Relaxed structures from a DFT study of In at the coincidence interface of Cu(111) with Si-terminated 3C-SiC(111)

They can include metastable forms and reference structures, such as a clean host or a free molecule. Learned potentials proposed many of the starting structures, and made any amorphous part.

A slab (C36Cu90InSi36, net moment 6.5 μB), relaxed in r2SCAN with the first 31 atoms held:
163
Lattice="8.8487 2.1895 0 -6.3205 6.5684 0 0 0 35.41" pbc="T T F"
Si -2.102 2.193 14.074
Si 0.854 2.906 14.081
Si 3.801 3.646 14.077
Si -4.214 4.379 14.081
Si -1.255 5.105 14.096
Si 1.691 5.828 14.074
Si -6.311 6.565 14.053
Si -3.354 7.295 14.074
Si -0.404 8.031 14.081
C 4.23 1.941 14.643
C 2.111 4.127 14.643
C 5.064 4.869 14.643
C 1.278 1.195 14.693
C 7.186 2.686 14.693
C -0.829 3.401 14.708
C -2.944 5.589 14.708
C 0.008 6.327 14.708
C 2.941 7.057 14.693
Cu -1.25 2.238 16.516
Cu -0.014 4.308 16.505
Cu -2.566 4.429 16.505
Cu -3.741 6.535 16.516
Cu 1.226 6.544 16.516
Cu -6.311 6.565 16.517
Cu -1.185 6.579 16.505
Cu 1.317 2.078 16.568
Cu 3.895 2.175 16.596
Cu 6.401 2.278 16.568
Cu 2.481 4.3 16.596
Cu 5.029 4.463 16.596
Cu 3.686 6.581 16.568
Si -2.099 2.188 6.505
Si 0.851 2.918 6.505
Si 3.801 3.646 6.503
Si -4.203 4.375 6.506
Si -1.255 5.106 6.501
Si 1.693 5.834 6.505
Si -6.312 6.565 6.502
Si -3.36 7.295 6.505
Si -0.414 8.024 6.505
C 1.273 1.214 7.109
C 4.223 1.943 7.118
C 7.171 2.673 7.109
C -0.835 3.403 7.114
C 2.115 4.132 7.118
C 5.065 4.863 7.118
C -2.94 5.593 7.114
C 0.009 6.321 7.114
C 2.958 7.052 7.109
Si 1.273 1.214 9.018
Si 4.223 1.943 9.024
Si 7.171 2.673 9.018
Si -0.835 3.403 9.023
Si 2.115 4.132 9.024
Si 5.065 4.863 9.024
Si -2.94 5.593 9.023
Si 0.009 6.321 9.023
Si 2.958 7.051 9.018
C -0.413 1.699 9.637
C 2.536 2.428 9.643
C 5.489 3.16 9.643
C -2.519 3.891 9.647
C 0.429 4.618 9.647
C 3.378 5.351 9.643
C -4.627 6.079 9.636
C -1.675 6.808 9.647
C 1.273 7.539 9.636
Si -0.412 1.701 11.539
Si 2.538 2.428 11.547
Si 5.488 3.161 11.547
Si 3.378 5.349 11.547
Si -4.625 6.078 11.539
Si 1.272 7.538 11.539
Si -2.521 3.892 11.553
Si 0.429 4.616 11.553
Si -1.673 6.808 11.553
C -2.092 2.188 12.164
C 0.85 2.909 12.167
C 3.801 3.646 12.157
C -4.21 4.381 12.167
C -1.255 5.106 12.182
C 1.69 5.839 12.164
C -6.311 6.565 12.155
C -3.363 7.289 12.164
C -0.405 8.027 12.167
Cu -0.008 1.45 18.613
Cu 2.555 1.457 18.621
Cu 5.098 1.453 18.613
Cu -1.278 3.648 18.587
Cu 1.256 3.617 18.614
Cu 3.802 3.644 18.629
Cu 6.32 3.66 18.619
Cu 0.018 5.812 18.586
Cu 2.531 5.817 18.621
Cu -5.043 5.852 18.613
Cu -2.505 5.852 18.586
Cu 5.051 5.862 18.613
Cu 1.287 8.01 18.612
Cu 1.27 0.723 20.68
Cu -2.525 2.915 20.676
Cu -0.003 2.906 20.673
Cu 2.534 2.908 20.687
Cu 5.069 2.907 20.687
Cu 7.591 2.906 20.681
Cu -3.781 5.11 20.673
Cu -1.256 5.1 20.66
Cu 1.27 5.093 20.675
Cu 3.802 5.103 20.689
Cu -2.512 7.289 20.674
Cu 0.018 7.281 20.673
Cu 2.539 7.288 20.681
Cu -1.264 2.174 22.74
Cu 1.264 2.174 22.742
Cu 3.797 2.173 22.74
Cu 6.327 2.171 22.742
Cu -2.524 4.367 22.735
Cu 0 4.362 22.735
Cu 2.531 4.364 22.741
Cu 5.062 4.365 22.742
Cu -3.785 6.555 22.738
Cu -1.257 6.551 22.736
Cu 1.27 6.55 22.739
Cu 3.8 6.556 22.741
Cu 2.532 8.742 22.744
Cu -0.001 1.445 24.806
Cu 2.528 1.445 24.805
Cu 5.057 1.443 24.806
Cu -1.264 3.635 24.802
Cu 1.265 3.633 24.805
Cu 3.793 3.633 24.803
Cu 6.321 3.632 24.806
Cu -5.055 5.826 24.805
Cu -2.525 5.825 24.805
Cu 0.003 5.821 24.805
Cu 2.53 5.824 24.806
Cu 5.058 5.824 24.807
Cu 1.266 8.011 24.808
Cu 1.26 0.719 26.871
Cu -2.526 2.896 26.858
Cu 0.004 2.894 26.87
Cu 2.518 2.893 26.871
Cu 5.051 2.897 26.863
Cu 7.589 2.899 26.863
Cu -3.795 5.092 26.857
Cu -1.266 5.085 26.861
Cu 1.261 5.079 26.864
Cu 3.788 5.083 26.858
Cu -2.538 7.282 26.863
Cu -0.003 7.275 26.86
Cu 2.529 7.277 26.861
Cu -1.308 2.159 28.913
Cu 3.829 2.167 28.916
Cu 6.32 2.158 28.899
Cu -2.533 4.348 28.899
Cu -0.026 4.387 28.915
Cu 2.543 4.391 28.915
Cu 5.05 4.357 28.899
Cu -3.772 6.51 28.913
Cu -1.265 6.547 28.901
Cu 1.256 6.543 28.899
Cu 3.796 6.543 28.898
Cu 2.508 8.695 28.914
In 1.26 2.165 29.582
